Relaxed crystal structures

CsNbI6 (F-43m), relaxed in r2SCAN+rVV10:
{"group": "F-43m", "cell": {"a": 11.373}, "sites": [["Cs", "4a", 0, 0, 0], ["Nb", "4c", 0.25, 0.25, 0.25], ["I", "24g", 0.0067, 0.25, 0.25]]}

CsNbF6 (R-3), relaxed in r2SCAN+rVV10:
{"group": "R-3", "cell": {"a": 7.736, "c": 7.931}, "sites": [["Cs", "3b", 0, 0, 0.5], ["Nb", "3a", 0, 0, 0], ["F", "18f", 0.1732, -0.0445, 0.1413]]}

NaNbF6 (Fm-3m), relaxed in r2SCAN+rVV10:
{"group": "Fm-3m", "cell": {"a": 8.297}, "sites": [["Na", "4b", 0.5, 0.5, 0.5], ["Nb", "4a", 0, 0, 0], ["F", "24e", 0.2293, 0, 0]]}

CsNbBr6 (F-43m), relaxed in r2SCAN+rVV10:
{"group": "F-43m", "cell": {"a": 10.569}, "sites": [["Cs", "4a", 0, 0, 0], ["Nb", "4c", 0.25, 0.25, 0.25], ["Br", "24g", 0.0106, 0.25, 0.25]]}

KNbCl6 (F-43m), relaxed in r2SCAN+rVV10:
{"group": "F-43m", "cell": {"a": 9.765}, "sites": [["K", "4a", 0, 0, 0], ["Nb", "4c", 0.25, 0.25, 0.25], ["Cl", "24g", 0.0081, 0.25, 0.25]]}

KNbCl6 (I-4), relaxed in r2SCAN+rVV10:
{"group": "I-4", "cell": {"a": 6.69, "c": 10.229}, "sites": [["K", "2a", 0, 0, 0], ["Nb", "2c", 0, 0.5, 0.25], ["Cl", "4f", 0, 0.5, 0.4823], ["Cl", "8g", 0.1895, 0.7974, 0.2549]]}

RbTaCl6 (F-43m), relaxed in r2SCAN+rVV10:
{"group": "F-43m", "cell": {"a": 9.881}, "sites": [["Rb", "4a", 0, 0, 0], ["Ta", "4c", 0.25, 0.25, 0.25], ["Cl", "24g", 0.0114, 0.25, 0.25]]}

LiNbCl6 (R-3), relaxed in r2SCAN+rVV10:
{"group": "R-3", "cell": {"a": 6.14, "c": 16.851}, "sites": [["Li", "3b", 0, 0, 0.5], ["Nb", "3a", 0, 0, 0], ["Cl", "18f", 0.3148, -0.0004, 0.0806]]}

RbNbCl6 (F-43m), relaxed in r2SCAN+rVV10:
{"group": "F-43m", "cell": {"a": 9.877}, "sites": [["Rb", "4a", 0, 0, 0], ["Nb", "4c", 0.25, 0.25, 0.25], ["Cl", "24g", 0.0106, 0.25, 0.25]]}

KNbCl6 (R3), relaxed in r2SCAN+rVV10:
{"group": "R3", "cell": {"a": 6.918, "c": 16.673}, "sites": [["K", "3a", 0, 0, 0], ["Nb", "3a", 0, 0, 0.2538], ["Cl", "9b", 0.0155, 0.4618, 1.0024], ["Cl", "9b", 0.1177, 0.7673, 0.8391]]}

RbNbBr6 (I-4), relaxed in r2SCAN+rVV10:
{"group": "I-4", "cell": {"a": 7.126, "c": 10.9}, "sites": [["Rb", "2a", 0, 0, 0], ["Nb", "2c", 0, 0.5, 0.25], ["Br", "4f", 0, 0.5, 0.4835], ["Br", "8g", 0.195, 0.795, 0.2597]]}
